Relaxed surfaces of K3NaIr8Zn4Ge8 (P4mm)

Miller indices refer to the conventional cell with roughly a = 5.8 Å, c = 13.6 Å. A slab's termination, or an adsorbate's site, needn't be the most stable one. Unless it was free, the lattice is the bulk crystal's, which may come from another functional.

A (001) slab (8 Ge, 8 Ir, 3 K, 1 Na and 4 Zn atoms), relaxed in r2SCAN+rVV10 with the first 16 atoms held:
24
Lattice="5.8212 0 0 0 5.8212 0 0 0 26.785" pbc="T T F"
Ir 1.456 1.456 10.664
Ir 4.365 1.456 10.664
Ir 1.456 4.365 10.664
Ir 4.365 4.365 10.664
Ge 2.911 0 12.05
Ge 0 2.911 12.05
Zn 0 0 12.359
Zn 2.911 2.911 12.358
Zn 2.911 0 14.484
Zn 0 2.911 14.484
Ge 0 0 14.794
Ge 2.911 2.911 14.778
Ir 1.458 1.458 16.177
Ir 4.363 1.458 16.177
Ir 1.458 4.363 16.177
Ir 4.363 4.363 16.177
K 2.911 0 7.708
K 0 2.911 7.708
Ge 0 0 9.263
Ge 2.911 2.911 9.26
Ge 2.911 0 17.594
Ge 0 2.911 17.594
Na 2.911 2.911 18.495
K 0 0 19.17

A (203) slab (40 Ge, 40 Ir, 15 K, 5 Na and 20 Zn atoms), relaxed in r2SCAN+rVV10 with the first 44 atoms held:
120
Lattice="5.8212 0 0 0 32.2916 0 0 0 26.837" pbc="T T F"
Ir 1.458 12.955 11.238
Ir 4.363 12.955 11.238
Ir 1.458 29.103 11.234
Ir 4.363 29.103 11.234
Na 2.911 31.831 11.26
Zn 0 10.745 11.544
K 0 16.122 11.541
Zn 2.911 26.891 11.544
Ge 2.911 10.992 11.703
Ge 0 27.152 11.712
Ge 2.911 7.124 12.676
Ge 0 23.27 12.676
K 0 1.958 12.815
Zn 0 7.384 12.843
K 2.911 18.104 12.815
Zn 2.911 23.528 12.843
Ir 1.456 5.17 13.151
Ir 4.365 5.17 13.151
Ge 0 13.368 13.231
Ir 1.456 21.317 13.15
Ir 4.365 21.317 13.15
Ge 2.911 29.513 13.231
Ge 2.911 3.2 13.614
Ge 0 19.351 13.617
Ir 1.458 11.384 13.682
Ir 4.363 11.384 13.682
Na 2.911 14.111 13.708
Ir 1.458 27.527 13.686
Ir 4.363 27.527 13.686
Zn 2.911 9.171 13.992
Zn 0 25.317 13.992
K 0 30.694 13.989
Ge 0 9.432 14.161
Ge 2.911 25.564 14.152
Ge 0 5.55 15.125
Ge 2.911 21.696 15.125
K 2.911 0.384 15.264
Zn 2.911 5.809 15.291
K 0 16.53 15.264
Zn 0 21.955 15.292
Ir 1.456 3.597 15.598
Ir 4.365 3.597 15.598
Ir 1.456 19.742 15.6
Ir 4.365 19.742 15.6
K 0 31.218 6.148
Na 2.911 15.893 6.83
K 0 5.678 7.4
K 2.911 21.87 7.366
Ge 2.911 10.237 7.577
Ge 0 26.428 7.707
Zn 0 10.52 8.05
Zn 2.911 26.697 8.082
Ge 2.911 0.236 8.238
Zn 2.911 12.644 8.209
Ge 0 16.301 8.159
Ir 1.478 8.496 8.364
Ir 4.343 8.496 8.364
Ir 1.441 24.651 8.382
Ir 4.38 24.651 8.382
Ge 2.911 6.519 8.671
Ge 0 22.675 8.656
Zn 0 28.676 8.754
Ir 1.454 14.585 8.936
Ir 4.367 14.585 8.936
Ir 1.435 30.81 8.958
Ir 4.387 30.81 8.958
Ge 0 12.669 9.213
Ge 2.911 28.889 9.18
K 0 19.644 10.05
K 2.911 3.414 10.107
Ge 0 8.684 10.285
Ge 2.911 24.828 10.302
Zn 2.911 8.992 10.415
Zn 0 25.131 10.443
Ir 1.469 6.731 10.702
Ir 4.352 6.731 10.702
Ir 1.439 22.875 10.701
Ir 4.382 22.875 10.701
Ge 2.911 14.977 10.825
Ge 0 31.185 10.865
Ge 0 4.803 11.162
Ge 2.911 20.945 11.159
Ge 2.911 11.769 15.669
Ge 0 27.921 15.697
Ge 0 1.579 15.972
Ge 2.911 17.678 15.969
Ir 1.439 9.831 16.136
Ir 4.383 9.831 16.136
Ir 1.465 25.971 16.129
Ir 4.356 25.971 16.129
Na 2.911 28.663 16.277
Zn 0 7.55 16.433
Zn 2.911 23.718 16.38
Ge 0 24.013 16.536
Ge 2.911 7.872 16.552
K 0 13.111 16.779
Ge 2.911 3.884 17.616
Ge 0 19.971 17.639
Ir 1.374 2.02 17.915
Ir 4.448 2.02 17.915
Ir 1.474 18.052 17.871
Ir 4.347 18.052 17.871
Ge 0 10.044 18.186
Zn 2.911 20.149 18.185
Ge 2.911 26.189 18.171
Ir 1.479 24.198 18.447
Ir 4.342 24.198 18.447
Ir 1.435 8.073 18.478
Ir 4.386 8.073 18.478
Ge 0 16.349 18.611
K 0 31.193 18.558
Ge 2.911 0.388 18.69
Zn 0 3.979 18.725
Zn 2.911 6.042 18.789
Na 2.911 10.642 18.843
Zn 0 22.158 18.753
Ge 2.911 22.427 19.149
Ge 0 6.362 19.319
K 0 26.768 19.691
K 2.911 17.271 20.637

A (101) slab (16 Ge, 16 Ir, 6 K, 2 Na and 8 Zn atoms), relaxed in r2SCAN+rVV10 with the first 22 atoms held:
48
Lattice="5.8212 0 0 0 14.776 0 0 0 25.6482" pbc="T T F"
Na 2.911 3.51 10.803
Ge 2.911 11.224 10.943
Zn 0 11.508 11.065
Ir 1.458 0.816 11.229
Ir 4.363 0.816 11.229
Ir 1.456 9.376 11.735
Ir 4.365 9.376 11.735
K 0 6.153 11.936
Zn 2.911 13.461 11.902
Ge 0 13.747 12.024
Ge 2.911 7.51 12.518
Ge 2.911 1.551 13.13
Ge 0 10.078 13.618
K 0 2.841 13.683
Zn 2.911 10.36 13.74
Ir 1.458 14.443 13.909
Ir 4.363 14.443 13.909
Ir 1.456 8.23 14.409
Ir 4.365 8.23 14.409
K 2.911 5.006 14.611
Zn 0 12.314 14.577
Ge 2.911 12.585 14.693
K 0 2.821 5.876
Ge 2.911 3.633 7.719
Ge 0 12.269 8.085
Zn 0 14.73 8.398
Zn 2.911 12.643 8.502
K 2.911 7.499 8.643
Ir 1.436 2.034 8.681
Ir 4.385 2.034 8.681
Ir 1.438 10.664 9.114
Ir 4.383 10.664 9.114
Ge 2.911 0.195 9.266
Ge 0 8.783 9.78
Ge 0 2.762 10.481
Ge 0 6.251 15.059
Ge 0 0.279 15.893
Na 2.911 1.01 16.404
Ge 2.911 8.777 16.39
Ir 1.446 13.157 16.525
Ir 4.375 13.157 16.525
Zn 0 9.181 16.763
Ir 1.333 6.977 16.937
Ir 4.488 6.977 16.937
Zn 2.911 11.149 17.139
Ge 0 11.518 17.478
Ge 2.911 5.493 17.912
K 0 4.085 18.53

A (110) slab (24 Ge, 24 Ir, 9 K, 3 Na and 12 Zn atoms), relaxed in r2SCAN+rVV10 with the first 24 atoms held:
72
Lattice="8.2324 0 0 0 13.581 0 0 0 25.8541" pbc="T T F"
Ge 0 1.375 11.896
Ge 4.116 1.359 11.896
Ir 2.062 2.758 11.896
Ir 6.171 2.758 11.896
Na 4.116 5.066 11.896
K 0 5.586 11.896
Ge 0 9.424 11.896
Ge 4.116 9.418 11.896
Ir 2.059 10.825 11.896
Ir 6.173 10.825 11.896
Zn 0 12.521 11.896
Zn 4.116 12.52 11.896
Zn 2.058 1.064 13.954
Zn 6.174 1.064 13.954
Ir 0 2.758 13.958
Ir 4.116 2.758 13.951
Ge 2.058 4.182 13.954
Ge 6.174 4.182 13.954
K 2.058 7.942 13.954
K 6.174 7.942 13.954
Ir 0 10.825 13.955
Ir 4.116 10.825 13.953
Ge 2.058 12.212 13.954
Ge 6.174 12.212 13.954
K 4.116 4.04 5.645
Ge 4.116 10.263 6.937
Na 0 4.632 7.321
Ge 0 1.513 7.448
Ge 4.116 1.462 7.602
Zn 0 12.538 7.584
Ge 0 9.587 7.659
Zn 4.116 12.635 7.766
Ir 2.06 2.636 7.909
Ir 6.172 2.636 7.909
Ir 2.042 10.837 7.897
Ir 6.19 10.837 7.897
K 2.197 7.968 9.477
K 6.036 7.968 9.477
Zn 2.043 1.025 9.849
Zn 6.189 1.025 9.849
Ge 2.077 4.166 9.802
Ge 6.155 4.166 9.802
Ir 4.116 2.737 9.863
Ir 0 2.753 9.858
Ir 0 10.83 9.868
Ir 4.116 10.878 9.857
Ge 2.039 12.214 9.873
Ge 6.193 12.214 9.873
Ge 0 1.372 15.972
Ge 4.116 1.368 15.97
Ir 2.064 2.752 15.983
Ir 6.168 2.752 15.983
Ir 2.058 10.866 16.007
Ir 6.175 10.866 16.007
Zn 0 12.576 15.968
Zn 4.116 12.572 15.97
Ge 0 9.455 16.068
Ge 4.116 9.453 16.064
Na 0 5.024 16.246
K 4.116 5.552 16.345
Ir 0 11.023 17.937
Ir 4.116 11.013 17.94
Ir 0 2.653 17.98
Ir 4.116 2.675 17.968
Zn 2.065 1.066 18.364
Zn 6.168 1.066 18.364
Ge 2.049 3.812 18.382
Ge 6.183 3.812 18.382
Ge 2.061 12.141 18.364
Ge 6.172 12.141 18.364
K 2.036 8.667 18.925
K 6.196 8.667 18.925

A (211) slab (40 Ge, 40 Ir, 15 K, 5 Na and 20 Zn atoms), relaxed in r2SCAN+rVV10 with the first 48 atoms held:
120
Lattice="13.0165 0 0 -5.2066 13.8283 0 0 0 28.7873" pbc="T T F"
Ir 4.557 3.809 11.963
Ir 11.064 3.809 11.961
Zn 3.905 13.763 12.042
K 0 6.764 12.059
Ge -2.603 13.458 12.101
Ge 6.508 5.314 12.337
Ge 3.905 10.701 12.629
Zn 6.508 2.268 12.92
Ge 0 2.57 12.863
K -2.603 9.323 12.893
Ir -0.647 12.223 13.001
Ir 5.859 12.222 12.997
Ir 1.952 4.054 13.242
Ir 8.46 4.054 13.24
Zn 0 0.18 13.321
K 3.905 7.009 13.337
Ge 1.302 13.719 13.376
Ge 10.413 5.553 13.616
Ge 7.81 10.946 13.908
Ge 3.905 2.815 14.141
Na 1.302 10.078 14.074
Zn 10.413 2.512 14.199
Ir -3.255 12.468 14.282
Ir 3.251 12.468 14.277
Ir -0.65 4.299 14.519
Ir 5.858 4.299 14.518
Zn 3.905 0.425 14.599
K 7.81 7.254 14.615
Ge 10.413 0.12 14.658
Ge 1.302 5.804 14.893
Ge -1.302 11.191 15.186
Ge 7.81 3.06 15.419
Zn 1.302 2.758 15.477
K 5.207 9.813 15.45
Ir 0.652 12.712 15.554
Ir 7.163 12.713 15.558
Ir 3.253 4.544 15.797
Ir 9.762 4.544 15.799
Ge 1.302 0.381 15.933
Zn 7.81 0.67 15.877
K -1.302 7.499 15.894
Ge 5.207 6.043 16.173
Ge 2.603 11.436 16.464
Na -3.905 10.568 16.631
Ge 11.715 3.305 16.698
Zn 5.207 3.002 16.756
Ir -1.956 12.958 16.834
Ir 4.555 12.959 16.839
K 10.723 0.065 7.527
Ge -1.356 12.472 8.039
Zn 4.023 1.09 8.087
Ge 7.862 4.006 8.229
Na -1.273 9.479 8.207
Ir -3.47 11.32 8.178
Ir 5.738 2.93 8.406
K 5.167 6.081 8.832
Ge 5.342 10.111 8.755
Zn 7.847 1.406 8.952
Ge 1.336 1.978 9.008
Ir 0.525 11.622 9.242
Ir 7.201 11.387 9.285
Ge 2.643 12.719 9.356
Ir 3.318 3.161 9.494
Ir 9.694 3.199 9.497
Zn -4 13.383 9.453
Ge -1.282 4.435 9.558
K 2.439 9.037 9.606
Zn 11.707 1.798 10.213
Ge 9.083 10.089 10.159
K 9.098 6.415 10.34
Ir 4.56 11.682 10.43
Ge 5.238 1.987 10.508
Ir -2.021 11.733 10.459
Ir 0.662 3.544 10.699
Ir 7.151 3.544 10.708
Ge 6.479 13.196 10.765
Zn -0.031 13.476 10.803
Ge 2.631 5.038 10.973
Ge -0.018 10.484 11.314
Na 6.487 9.525 11.532
Ge 9.1 2.304 11.636
Zn 2.559 2.004 11.68
Ir 1.98 11.997 11.71
Ir 8.44 12.01 11.766
Ir 0.668 4.753 17.036
Zn 11.758 0.937 17.117
Ir 7.136 4.775 17.09
Ge 5.22 0.63 17.165
K 2.649 7.8 17.231
Ge 9.138 6.279 17.495
Ge 6.492 11.718 17.831
Zn 9.134 3.291 18
Ge 2.627 3.564 18.023
Ir -4.566 13.225 18.099
Ir 1.964 13.211 18.086
Ge 9.083 0.952 18.299
Ir 11.123 5.021 18.349
Ir 4.545 5.067 18.372
K -0.042 10.371 18.414
Zn 2.625 1.138 18.575
Ge 0.022 6.651 18.634
K 6.652 7.792 19.143
Ge -2.63 12.335 19.253
Ir -0.575 13.547 19.302
Ir 5.807 13.606 19.303
Zn 0.083 3.381 19.352
Ge 6.467 4.04 19.439
Ir 1.906 5.351 19.527
Na 3.921 11.17 19.504
Ir 8.579 5.147 19.561
Ge -0.023 0.96 19.798
Zn 6.462 1.526 19.839
Ge 3.777 6.597 20.081
Ir 8.58 0.018 20.402
Ge 1.276 12.722 20.547
Ir -0.438 5.445 20.626
Zn 10.318 1.855 20.701
Ge 10.459 4.299 20.761
K -2.604 7.722 20.878
K 3.581 2.857 21.271

A (111) slab (24 Ge, 24 Ir, 9 K, 3 Na and 12 Zn atoms), relaxed in r2SCAN+rVV10 with the first 32 atoms held:
72
Lattice="8.2324 0 0 4.1162 14.1911 0 0 0 27.8287" pbc="T T F"
Ge 4.116 6.625 11.719
Ge 8.232 6.631 11.721
Ir 4.116 13.844 11.76
Ir 8.232 13.846 11.753
Ir 6.173 7.972 12.127
Ir 10.292 7.972 12.127
Ge 2.058 1.018 12.17
Ge 6.174 1.018 12.17
Zn 4.116 9.593 12.619
Zn 8.232 9.595 12.619
K 2.058 4.616 13.261
K 6.174 4.616 13.261
Ge 4.116 11.91 13.321
Ge 8.232 11.925 13.326
Ir 6.171 13.248 13.727
Ir 10.294 13.248 13.727
Ir 4.116 7.376 14.096
Ir 8.232 7.375 14.098
Na 8.232 1.267 14.396
K 4.116 1.764 14.547
Ge 6.174 8.702 14.499
Ge 10.29 8.702 14.499
Zn 6.174 11.031 15.205
Zn 10.29 11.031 15.205
Ge 4.116 5.437 15.66
Ge 8.232 5.432 15.658
Ir 4.116 12.653 15.693
Ir 8.232 12.65 15.7
Ir 2.057 6.778 16.067
Ir 6.175 6.778 16.067
Ge 6.174 14.015 16.109
Ge 10.29 14.015 16.109
Ge 4.116 9.038 7.198
Ge 8.232 8.162 7.692
Ir 6.176 9.237 8.314
Ir 10.289 9.237 8.314
Zn 8.232 10.916 8.474
Zn 4.116 10.999 8.769
K 2.182 6.122 8.991
K 6.05 6.122 8.991
Ge 8.232 13.37 9.098
Ge 4.116 13.385 9.189
K 8.232 2.583 9.692
Ir 2.077 0.138 9.885
Ir 6.155 0.138 9.885
Na 4.116 2.211 9.98
Ir 8.232 8.604 10.192
Ir 4.116 8.655 10.203
Ge 6.195 9.915 10.622
Ge 10.27 9.915 10.622
Zn 6.171 12.215 11.264
Zn 10.294 12.215 11.264
Zn 4.116 8.412 16.538
Zn 8.232 8.409 16.549
Ge 4.116 10.698 17.177
Ge 8.232 10.699 17.179
Ir 6.167 12.008 17.624
Ir 10.298 12.008 17.624
Ir 4.116 6.322 17.939
Ir 8.232 6.31 17.941
K 2.074 3.8 17.974
K 6.158 3.8 17.974
Na 8.232 13.988 18.54
Ge 6.178 7.256 18.683
Ge 10.286 7.256 18.683
K 8.232 0.265 18.874
Zn 6.165 9.635 19.421
Zn 10.3 9.635 19.421
Ir 8.232 11.242 19.489
Ir 4.116 11.272 19.485
Ge 6.187 12.211 20.238
Ge 10.277 12.211 20.238

A (203) slab (40 Ge, 40 Ir, 15 K, 5 Na and 20 Zn atoms), relaxed in r2SCAN+rVV10 with the first 44 atoms held:
120
Lattice="5.8212 0 0 0 32.2916 0 0 0 27.7922" pbc="T T F"
Ge 0 1.944 11.746
Ir 1.456 9.893 11.666
Ir 4.365 9.893 11.666
Ge 2.911 18.09 11.746
Ir 1.456 26.038 11.667
Ir 4.365 26.038 11.667
Ge 0 7.927 12.133
Ge 2.911 24.068 12.13
Na 2.911 2.687 12.224
Ir 1.458 16.103 12.202
Ir 4.363 16.103 12.202
Ir 1.458 32.251 12.198
Ir 4.363 32.251 12.198
Zn 0 13.893 12.508
K 0 19.27 12.505
Zn 2.911 30.039 12.508
Ge 2.911 14.141 12.668
Ge 0 30.3 12.676
Ge 2.911 10.272 13.641
Ge 0 26.418 13.641
K 0 5.106 13.779
Zn 0 10.532 13.807
K 2.911 21.252 13.779
Zn 2.911 26.677 13.807
Ir 1.456 8.318 14.116
Ir 4.365 8.318 14.116
Ir 1.456 24.465 14.114
Ir 4.365 24.465 14.114
Ge 2.911 0.37 14.195
Ge 0 16.516 14.195
Ge 2.911 6.348 14.578
Ir 1.458 14.532 14.646
Ir 4.363 14.532 14.646
Ge 0 22.499 14.581
Na 2.911 17.259 14.673
Ir 1.458 30.675 14.65
Ir 4.363 30.675 14.65
K 0 1.55 14.954
Zn 2.911 12.319 14.957
Zn 0 28.465 14.957
Ge 0 12.58 15.125
Ge 2.911 28.712 15.116
Ge 0 8.698 16.089
Ge 2.911 24.844 16.089
K 0 9.314 7.827
Na 2.911 19.06 7.776
Ge 0 1.346 7.908
K 2.911 25.043 8.269
Ge 2.911 13.396 8.521
Ge 0 29.56 8.71
Zn 0 13.676 9.014
Zn 2.911 29.799 8.972
Zn 2.911 15.811 9.09
Ge 0 19.439 9.094
Ge 2.911 3.402 9.153
K 0 4.755 9.312
Ir 1.488 11.662 9.329
Ir 4.333 11.662 9.329
Ir 1.443 27.771 9.353
Ir 4.378 27.771 9.353
Ge 2.911 9.671 9.637
Ge 0 25.801 9.636
Ir 1.459 1.628 9.788
Ir 4.363 1.628 9.788
Ir 1.451 17.719 9.867
Ir 4.37 17.719 9.867
Zn 0 31.65 9.986
Ge 0 15.811 10.179
Ge 2.911 31.962 10.158
K 0 22.788 11.02
K 2.911 6.732 11.239
Ge 0 11.843 11.242
Ge 2.911 27.993 11.264
Zn 2.911 12.132 11.401
Zn 0 28.27 11.421
Zn 2.911 8.933 16.27
K 0 19.593 16.313
Zn 0 25.07 16.277
K 2.911 3.527 16.406
Ir 1.454 6.754 16.513
Ir 4.367 6.754 16.513
Ir 1.455 22.907 16.537
Ir 4.366 22.907 16.537
Ge 2.911 14.918 16.651
Ge 0 31.062 16.664
Ge 0 4.747 16.955
Ge 2.911 20.872 16.972
Ir 1.424 13.008 17.079
Ir 4.398 13.008 17.079
Ir 1.462 29.109 17.089
Ir 4.36 29.109 17.089
Na 2.911 31.794 17.233
Ge 2.911 11.044 17.383
Zn 2.911 26.85 17.368
Ge 0 27.148 17.51
K 0 16.256 17.729
Ge 2.911 7.086 18.513
Ge 0 23.185 18.571
Ir 1.338 5.274 18.921
Ir 4.484 5.274 18.921
Ir 1.475 21.289 18.867
Ir 4.346 21.289 18.867
Ge 0 13.243 19.142
Ge 2.911 29.342 19.126
Ir 1.622 11.459 19.373
Ir 4.199 11.459 19.373
Ir 1.481 27.358 19.425
Ir 4.34 27.358 19.425
K 0 2.187 19.633
Zn 2.911 9.268 19.645
Ge 0 19.596 19.638
Zn 2.911 23.251 19.559
Zn 0 25.329 19.734
Ge 2.911 3.729 19.801
Zn 0 7.235 19.833
Na 2.911 14.062 19.77
Zn 0 9.655 19.901
Ge 2.911 25.627 20.23
K 0 29.952 20.63
K 2.911 20.09 21.548

A (212) slab (40 Ge, 40 Ir, 15 K, 5 Na and 20 Zn atoms), relaxed in r2SCAN+rVV10 with the first 48 atoms held:
120
Lattice="13.0165 0 0 2.6033 14.5448 0 0 0 28.4749" pbc="T T F"
Ge 2.603 0.288 12.088
Ir 4.555 1.853 12.189
Ir 11.061 1.851 12.185
Zn 6.508 3.666 12.187
K 14.318 10.857 12.218
Ge 13.016 3.375 12.298
Na 11.715 14.008 12.404
Ge 10.413 6.404 12.531
Zn 3.905 6.117 12.642
Ir 5.856 7.931 12.642
Ir 12.365 7.932 12.644
Ge 7.81 9.473 12.749
Ge 6.508 0.754 13.303
Ir 1.956 2.318 13.402
Ir 8.462 2.316 13.398
Zn 10.413 4.132 13.403
K 5.207 11.323 13.434
Ge 3.905 3.857 13.508
Ge 1.302 6.87 13.747
K 2.603 13.989 13.806
Zn 7.81 6.582 13.857
Ir 3.254 8.397 13.857
Ir 9.763 8.397 13.859
Ge 11.715 9.944 13.962
Ge 10.413 1.22 14.519
Ir 5.854 2.783 14.615
Ir 12.365 2.785 14.62
Zn 1.302 4.598 14.618
K 9.112 11.789 14.649
Ge 7.81 4.307 14.729
Na 3.905 0.395 14.835
Ge 5.207 7.336 14.962
Zn 11.715 7.048 15.072
Ir 7.159 8.864 15.075
Ir 13.666 8.863 15.073
Ge 2.603 10.405 15.18
Ge 1.302 1.686 15.734
Ir 3.255 3.248 15.829
Ir 9.766 3.25 15.833
Zn 5.207 5.064 15.833
Ge 11.715 4.789 15.939
K 13.016 12.255 15.864
K 7.81 0.376 16.236
Ge 9.112 7.802 16.178
Zn 2.603 7.513 16.288
Ir 4.557 9.329 16.289
Ir 11.064 9.329 16.288
Ge 6.508 10.876 16.393
K 8.117 2.997 7.717
Ge 5.227 6.969 7.712
K 2.339 9.028 7.946
Zn 1.414 4.048 8.123
Ir 3.116 5.925 8.107
Ge 1.253 1.624 8.492
Ir 12.167 0.495 8.808
Ge 11.74 5.086 8.843
Zn 5.218 4.527 8.883
Ge 9.127 7.536 8.913
Ir 13.714 6.339 9.131
Ir 7.064 6.371 9.101
K 6.541 9.592 9.413
Na 3.907 13.257 9.54
Ge 10.529 14.042 9.565
Ge 5.236 2.14 9.737
Zn 11.647 2.771 9.67
Ir 3.135 1.016 9.829
Ir 9.81 0.812 9.858
Zn 9.084 5.136 10.082
Ir 4.538 6.948 10.232
Ir 11.067 6.929 10.229
Ge 13.025 8.449 10.246
Ge 2.609 5.418 10.362
K 10.456 10.335 10.62
K 7.708 13.2 10.787
Ir 7.164 1.333 10.968
Ir 0.59 1.373 10.996
Ge 9.101 2.851 11.025
Zn 2.571 3.144 11.004
Ge 14.284 14.232 10.983
Ge 6.494 5.921 11.379
Ir 8.469 7.445 11.427
Zn 12.963 5.634 11.492
Ir 1.933 7.507 11.46
Ge 3.92 8.981 11.474
Ge 5.181 2.172 16.993
Ir 7.181 3.653 17.016
Ir 13.665 3.735 17.042
Zn 9.158 5.546 16.986
Ge 2.626 5.259 17.096
Ge 13.028 8.324 17.437
Na 11.73 1.405 17.485
Zn 6.533 8.022 17.47
Ir 1.942 9.841 17.511
Ir 8.51 9.794 17.493
Ge 10.431 11.462 17.503
K 3.983 12.564 17.614
Ge 6.506 5.747 18.121
Ge 9.122 2.71 18.244
Ir 4.574 4.21 18.235
Ir 11.061 4.255 18.244
Zn 13.054 6.045 18.377
Ir 5.971 10.15 18.649
Ir 12.321 10.349 18.613
Ge 3.868 9.027 18.734
Zn 10.485 8.388 18.79
Ge 14.199 11.665 18.921
K 2.489 1.585 19.041
K 7.838 12.876 19.185
Ir 8.423 4.826 19.343
Ir 2.051 4.793 19.371
Ge 12.989 3.661 19.572
Ge 10.389 6.09 19.643
Zn 3.886 6.642 19.584
Ir 9.969 10.641 19.677
Na 6.602 2.499 19.946
Ge 7.846 9.54 19.991
Zn 7.719 7.119 20.34
Ir 5.988 5.255 20.375
Ge 3.897 4.17 20.747
K 13.994 8.181 20.764

A (210) slab (32 Ge, 32 Ir, 12 K, 4 Na and 16 Zn atoms), relaxed in r2SCAN+rVV10 with the first 40 atoms held:
96
Lattice="13.0165 0 0 0 13.581 0 0 0 27.2748" pbc="T T F"
Ir 1.952 2.756 11.685
Ir 8.46 2.756 11.683
Ir 1.951 10.823 11.687
Ir 8.457 10.823 11.683
Zn 10.413 1.06 12.335
Ge 3.905 1.369 12.335
Ge 10.413 4.157 12.335
K 3.905 5.639 12.335
K 10.413 7.995 12.335
Ge 3.905 9.399 12.335
Ge 10.413 12.206 12.335
Zn 3.905 12.517 12.335
Ir 5.858 2.756 12.984
Ir 12.367 2.756 12.986
Ir 5.859 10.823 12.982
Ir 12.369 10.823 12.987
Zn 1.302 1.061 13.636
Ge 7.81 1.369 13.636
Ge 1.302 4.163 13.636
K 7.81 5.639 13.636
Na 1.302 8.515 13.636
Ge 7.81 9.399 13.636
Ge 1.302 12.222 13.636
Zn 7.81 12.517 13.636
Ir 3.253 2.756 14.287
Ir 9.762 2.756 14.288
Ir 3.251 10.823 14.286
Ir 9.761 10.823 14.291
Zn 5.207 1.06 14.938
Ge 11.715 1.369 14.938
Ge 5.207 4.157 14.938
K 11.715 5.639 14.938
K 5.207 7.995 14.938
Ge 11.715 9.399 14.938
Ge 5.207 12.206 14.938
Zn 11.715 12.517 14.938
Ir 0.651 2.756 15.588
Ir 7.16 2.756 15.589
Ir 0.652 10.823 15.585
Ir 7.163 10.823 15.59
Ge 11.65 11.657 7.873
K 5.545 13.413 7.877
Ir 9.443 10.914 8.036
Ge 11.752 3.35 8.145
Na 11.734 8.81 8.139
Zn 0.538 0.038 8.403
K 8.896 5.049 8.91
Ir 0.602 2.38 9.13
Ge 2.693 3.482 9.161
Ir 0.509 11.181 9.194
Ir 7.094 10.762 9.327
Zn 2.845 0.945 9.613
Ge 2.759 12.033 9.605
Zn 9.021 12.62 9.707
Ge 9.186 1.458 9.809
Ge 9.024 9.301 9.752
Ir 11.065 2.731 10.394
Ir 10.983 10.801 10.361
Ir 4.678 10.858 10.427
Ir 4.504 2.741 10.466
K 0.216 5.516 10.611
Zn 6.509 1.221 10.799
Ge 6.501 3.952 10.845
Na 6.361 8.417 10.871
Ge 0.008 9.477 10.952
Ge 12.984 1.329 11.144
Ge 6.507 12.32 11.062
Zn 12.95 12.545 11.163
Zn 9.198 1.036 16.112
Ge 9.15 12.251 16.136
Ge 2.586 1.252 16.192
Ge 9.107 4.079 16.324
Ge 2.602 9.618 16.435
Na 9.005 8.64 16.481
Zn 2.608 12.351 16.477
Ir 4.418 2.708 16.846
Ir 4.607 10.82 16.801
Ir 11.149 2.792 16.917
Ir 11.076 10.84 16.879
K 3.17 5.732 17.156
Ge 0.1 4.295 17.49
Ge 12.952 12.128 17.463
Zn 0.068 0.974 17.573
Ge 6.335 1.539 17.674
Zn 6.246 12.618 17.669
Ir 2.021 2.821 17.932
Ir 8.588 2.373 18.081
Ge 6.425 10.057 18.087
Ir 8.505 11.175 18.139
K 0.128 8.512 18.253
Zn 8.548 13.534 18.85
Ge 10.36 10.166 19.107
Ir 12.725 2.706 19.234
K 3.53 0.185 19.391
Ge 10.501 2.039 19.381
K 10.156 5.241 19.382

A (103) slab (24 Ge, 24 Ir, 9 K, 3 Na and 12 Zn atoms), relaxed in r2SCAN+rVV10 with the first 36 atoms held:
72
Lattice="5.8212 0 0 0 22.1228 0 0 0 29.3711" pbc="T T F"
Ge 0 1.19 12.524
Ir 1.456 3.2 12.736
Ir 4.365 3.2 12.736
Ge 0 5.199 12.938
Zn 2.911 8.991 13.072
K 0 16.362 13.067
K 0 20.105 13.14
Zn 2.911 5.388 13.18
Ge 0 9.182 13.317
Ir 1.458 11.181 13.513
Ir 4.363 11.181 13.513
Ge 0 13.202 13.746
Ge 2.911 21.012 14.306
Na 2.911 13.745 14.444
Ir 1.456 0.901 14.524
Ir 4.365 0.901 14.524
Ge 2.911 2.902 14.724
Zn 0 6.693 14.858
K 2.911 17.808 14.927
Zn 0 3.091 14.968
Ge 2.911 6.874 15.091
Ir 1.458 8.879 15.303
Ir 4.363 8.879 15.303
Ge 2.911 10.905 15.533
Ge 0 18.718 16.097
Ir 1.456 20.728 16.31
Ir 4.365 20.728 16.31
Ge 0 0.604 16.511
Zn 2.911 4.396 16.645
K 0 11.766 16.641
K 0 15.51 16.714
Zn 2.911 0.793 16.754
Ge 0 4.586 16.891
Ir 1.458 6.586 17.087
Ir 4.363 6.586 17.087
Ge 0 8.607 17.32
K 2.911 5.831 7.374
Ge 0 5.959 8.955
Ge 0 9.824 9.113
Ir 1.43 7.928 9.33
Ir 4.391 7.928 9.33
K 0 2.672 9.468
Zn 2.911 9.946 9.689
Zn 0 11.92 10.409
Ge 2.911 3.499 10.726
Ir 1.445 5.484 10.945
Ir 4.376 5.484 10.945
Ge 2.911 7.465 11.2
K 2.911 0.244 11.314
Zn 0 7.712 11.434
Ge 2.911 11.586 11.504
Ir 1.407 13.466 11.823
Ir 4.414 13.466 11.823
Ge 2.911 15.315 11.767
Na 2.911 9.149 18.005
Ir 1.403 18.458 18.017
Ir 4.418 18.458 18.017
Ge 2.911 16.625 18.122
Ge 2.911 20.335 18.315
Zn 0 2.063 18.407
Ge 2.911 2.325 18.629
Ir 1.441 4.315 18.887
Ir 4.38 4.315 18.887
Ge 2.911 6.301 19.102
Zn 0 20 19.438
Zn 2.911 21.973 20.138
K 0 7.171 20.36
Ir 1.433 1.869 20.507
Ir 4.389 1.869 20.507
Ge 0 22.096 20.723
Ge 0 3.827 20.896
Na 2.911 4.138 21.713
